Relaxed surfaces of ScCa15Se15BO48 (P1)

Miller indices refer to the conventional cell with roughly a = 12.7 Å, b = 13.5 Å, c = 8.1 Å, alpha = 90.6°, beta = 127.3°, gamma = 89.4°. A slab's termination, or an adsorbate's site, needn't be the most stable one. Unless it was free, the lattice is the bulk crystal's, which may come from another functional.

A (100) slab (2 B, 30 Ca, 96 O, 2 Sc and 30 Se atoms), relaxed in r2SCAN with the first 81 atoms held:
160
Lattice="8.1566 0 0 0.1499 13.4854 0 0 0 34.3467" pbc="T T F"
O 4.046 12.766 12.407
O 7.802 3.871 12.625
O 3.729 6.202 12.591
O 7.842 10.675 12.628
Se 1.237 4.412 12.836
Se 5.315 5.633 12.83
Se 1.298 11.164 12.788
B 5.119 12.624 13.327
O 5.858 0.154 13.514
O 2.081 9.864 13.528
O 2.055 3.112 13.552
O 6.122 6.923 13.564
Ca 6.271 9.372 13.847
Ca 2.253 0.807 13.857
Ca 6.301 2.391 13.87
Ca 2.253 7.568 13.898
O 5.216 11.473 14.095
O 1.267 12.22 14.144
O 5.192 4.586 14.186
O 1.161 5.429 14.217
O 0.115 1.216 15.006
O 4.233 2.112 15.143
O 0.158 7.957 15.06
O 4.282 8.821 15.071
Ca 7.218 12.594 15.194
Ca 3.243 10.955 15.324
Ca 3.115 4.19 15.42
Ca 7.204 5.848 15.39
O 7.432 3.536 15.706
O 3.358 6.51 15.728
O 7.451 10.305 15.712
O 3.44 13.275 15.703
Se 0.038 2.204 16.413
Se 0.113 9 16.417
Se 4.121 1.047 16.475
Se 4.171 7.805 16.451
O 1.731 9.493 16.571
O 5.708 0.486 16.679
O 1.658 2.672 16.667
O 5.757 7.254 16.691
O 3.897 3.871 17.738
O 7.993 6.102 17.714
O 3.985 10.642 17.656
O 8.247 13.051 17.693
Se 5.495 4.41 17.933
Se 1.43 5.554 17.909
Se 5.557 11.182 17.941
Se 1.581 12.292 17.955
O 2.249 6.846 18.629
O 6.3 3.112 18.67
O 6.331 9.882 18.674
Ca 2.464 9.182 18.885
O 2.522 13.37 18.925
Ca 6.555 0.807 18.953
Ca 2.463 2.371 18.969
Ca 6.549 7.56 18.966
O 1.212 11.13 19.133
O 1.354 4.522 19.284
O 5.416 5.447 19.302
O 5.445 12.215 19.357
O 4.373 8.049 20.101
O 4.44 1.101 20.224
O 0.416 2.007 20.174
O 0.402 8.777 20.165
Ca 7.439 4.167 20.487
Ca 3.335 5.825 20.481
Ca 7.479 10.9 20.509
O 3.629 10.468 20.665
Sc 3.747 12.645 20.676
O 3.578 3.452 20.796
O 7.62 6.477 20.805
O 7.816 13.17 20.761
Se 4.349 9.109 21.45
Se 0.35 0.929 21.506
Se 0.281 7.764 21.544
Se 4.393 2.198 21.576
O 1.979 0.382 21.675
O 5.992 2.711 21.701
O 5.97 9.515 21.669
O 1.867 7.21 21.764
O 4.45 12.733 22.553
O 3.518 3.522 7.746
Se 5.009 4.284 7.719
Se 0.934 5.665 7.716
O 3.48 10.484 7.669
O 7.918 13.419 7.722
O 7.543 6.3 7.762
Se 5.016 11.113 7.758
Se 1.142 12.467 7.754
O 1.933 6.899 8.344
O 6.07 3.132 8.403
O 5.971 9.863 8.38
O 0.735 11.162 8.773
O 2.212 13.361 8.791
Ca 2.017 9.183 8.875
Ca 6.193 0.903 9.007
Ca 2.075 2.331 9.023
Ca 6.108 7.594 8.964
O 0.988 4.589 9.088
O 4.966 5.408 9.05
O 5.058 12.178 9.193
O 3.944 8.055 9.996
O 8.113 8.82 10.045
O 4.042 1.119 10.125
O 8.151 2.05 10.122
Ca 7.057 4.231 10.29
Ca 2.922 5.822 10.285
Ca 7.07 10.944 10.295
Sc 3.377 12.642 10.532
O 3.188 10.462 10.579
O 3.176 3.458 10.744
O 7.188 6.531 10.733
O 7.436 13.192 10.705
Se 3.955 9.117 11.349
Se 8.126 0.957 11.449
Se 8.039 7.814 11.442
O 1.608 0.446 11.526
Se 4.033 2.21 11.49
O 5.635 2.717 11.504
O 5.58 9.538 11.471
O 1.476 7.267 11.57
O 8.185 3.844 22.789
O 4.114 6.173 22.759
O 8.246 10.638 22.791
Se 1.625 4.396 22.926
Se 5.703 5.592 22.922
Se 1.704 11.143 22.884
B 5.549 12.583 23.42
O 6.308 0.103 23.556
O 2.488 3.106 23.599
O 6.555 6.87 23.628
O 2.53 9.845 23.582
Ca 2.645 0.82 24.119
Ca 6.692 2.317 24.111
Ca 6.686 9.29 24.069
Ca 2.651 7.571 24.153
O 5.654 11.432 24.188
O 1.702 12.191 24.242
O 5.613 4.549 24.281
O 1.578 5.404 24.315
O 0.538 1.226 25.224
Ca 7.623 12.502 25.191
O 4.597 2.033 25.324
O 0.561 7.947 25.296
O 4.699 8.738 25.31
Ca 3.531 4.196 25.434
Ca 7.612 5.767 25.414
Ca 3.666 10.938 25.36
O 7.763 10.282 25.934
O 7.677 3.494 25.994
O 3.64 6.464 26.016
O 3.784 13.196 25.956
O 2.155 9.689 26.548
O 6.18 0.292 26.596
Se 0.534 2.272 26.623
O 2.066 2.944 26.616
Se 0.601 9.077 26.62
Se 4.634 0.913 26.658
O 6.176 6.947 26.693
Se 4.668 7.658 26.683

A (100) slab (2 B, 30 Ca, 96 O, 2 Sc and 30 Se atoms), relaxed in r2SCAN with the first 84 atoms held:
160
Lattice="8.1566 0 0 0.1499 13.4854 0 0 0 34.5236" pbc="T T F"
O 1.328 9.526 11.674
O 5.305 0.519 11.783
O 1.254 2.706 11.77
O 5.353 7.288 11.794
O 3.493 3.904 12.842
O 7.59 6.136 12.817
O 3.581 10.676 12.76
O 7.844 13.085 12.796
Se 5.091 4.443 13.037
Se 1.026 5.587 13.013
Se 5.153 11.215 13.045
Se 1.177 12.325 13.059
O 1.846 6.88 13.732
O 5.896 3.145 13.773
O 5.927 9.915 13.778
Ca 2.061 9.216 13.988
O 2.119 13.403 14.028
Ca 6.151 0.84 14.057
Ca 2.06 2.405 14.072
Ca 6.146 7.594 14.07
O 0.808 11.164 14.236
O 0.95 4.556 14.387
O 5.013 5.48 14.405
O 5.041 12.248 14.461
O 3.969 8.083 15.204
O 4.037 1.134 15.327
O 8.169 2.041 15.278
O 8.155 8.81 15.269
Ca 7.035 4.2 15.59
Ca 2.931 5.859 15.585
Ca 7.076 10.933 15.612
O 3.225 10.501 15.769
Sc 3.344 12.679 15.78
O 3.174 3.485 15.9
O 7.217 6.511 15.908
O 7.412 13.204 15.864
Se 8.103 0.962 16.61
Se 8.034 7.798 16.647
Se 3.945 9.142 16.553
Se 3.99 2.231 16.68
O 1.575 0.415 16.778
O 5.589 2.745 16.804
O 5.566 9.548 16.772
O 1.464 7.244 16.867
O 4.046 12.766 17.656
O 3.729 6.202 17.841
O 7.802 3.871 17.875
O 7.842 10.675 17.877
Se 1.298 11.164 18.038
Se 1.237 4.412 18.085
Se 5.315 5.633 18.079
B 5.119 12.624 18.576
O 5.858 0.154 18.763
O 2.055 3.112 18.802
O 6.122 6.923 18.814
O 2.081 9.864 18.777
Ca 2.253 0.807 19.107
Ca 6.301 2.391 19.12
Ca 2.253 7.568 19.147
Ca 6.271 9.372 19.097
O 5.216 11.473 19.345
O 5.192 4.586 19.436
O 1.267 12.22 19.393
O 1.161 5.429 19.467
O 0.115 1.216 20.255
O 0.158 7.957 20.309
O 4.282 8.821 20.321
O 4.233 2.112 20.392
Ca 7.218 12.594 20.444
Ca 7.204 5.848 20.64
Ca 3.243 10.955 20.574
Ca 3.115 4.19 20.67
O 7.432 3.536 20.955
O 3.358 6.51 20.977
O 7.451 10.305 20.961
O 3.44 13.275 20.953
Se 4.121 1.047 21.725
Se 0.038 2.204 21.663
Se 4.171 7.805 21.7
Se 0.113 9 21.666
O 1.731 9.493 21.82
O 5.708 0.486 21.929
O 1.658 2.672 21.916
O 5.757 7.254 21.94
Se 0.719 4.315 7.84
Se 4.794 5.753 7.845
O 7.495 10.293 7.795
Se 0.823 11.044 7.763
O 7.344 3.655 7.876
O 3.239 6.364 7.874
O 3.425 12.847 8.255
O 1.864 9.862 8.432
O 1.737 3.11 8.508
O 5.772 6.978 8.525
O 5.517 0.177 8.658
B 4.704 12.683 8.678
Ca 1.827 0.815 9.067
Ca 5.866 2.374 9.056
Ca 1.838 7.646 9.091
Ca 5.916 9.333 9.057
O 0.774 12.136 9.13
O 4.808 4.65 9.201
O 0.732 5.409 9.206
O 5.022 11.475 9.343
O 7.853 1.238 10.17
O 7.895 7.964 10.215
O 3.851 8.841 10.197
Ca 2.882 11.091 10.17
O 3.792 2.134 10.287
Ca 6.783 5.839 10.348
Ca 6.897 12.575 10.285
Ca 2.706 4.249 10.357
O 6.977 3.548 10.894
O 2.91 6.549 10.914
O 7.01 10.282 10.947
O 2.938 13.342 11.028
Se 7.787 2.226 11.566
Se 3.761 7.853 11.585
Se 7.88 8.989 11.589
Se 3.717 1.115 11.657
O 7.968 6.099 23.03
O 3.943 10.658 22.961
O 3.87 3.948 23.061
Se 5.487 4.439 23.137
Se 1.405 5.552 23.122
Se 5.541 11.19 23.092
Se 1.483 12.287 23.052
O 8.062 12.839 23.065
O 2.28 0.036 23.806
O 6.303 3.125 23.835
O 2.265 6.824 23.84
O 6.371 9.927 23.857
Ca 2.447 2.404 24.196
Ca 2.517 9.131 24.167
Ca 6.454 0.828 24.27
Ca 6.556 7.589 24.257
O 1.353 4.514 24.509
O 5.478 5.45 24.542
O 1.529 11.289 24.47
O 5.379 12.242 24.486
Sc 3.391 12.506 25.368
O 4.292 1.04 25.49
O 0.473 1.913 25.51
O 4.41 8.104 25.483
O 0.463 8.743 25.515
Ca 7.414 4.18 25.594
Ca 3.341 5.734 25.577
Ca 7.55 10.914 25.577
O 3.563 10.52 26.071
O 3.49 3.439 26.162
O 7.53 6.458 26.187
O 7.633 13.155 26.163
O 6.007 2.692 26.706
O 2.09 13.418 26.69
Se 0.452 0.768 26.798
Se 4.418 2.18 26.827
Se 4.466 9.23 26.799
O 6.044 9.76 26.826
O 1.92 6.914 26.88
Se 0.411 7.634 26.864
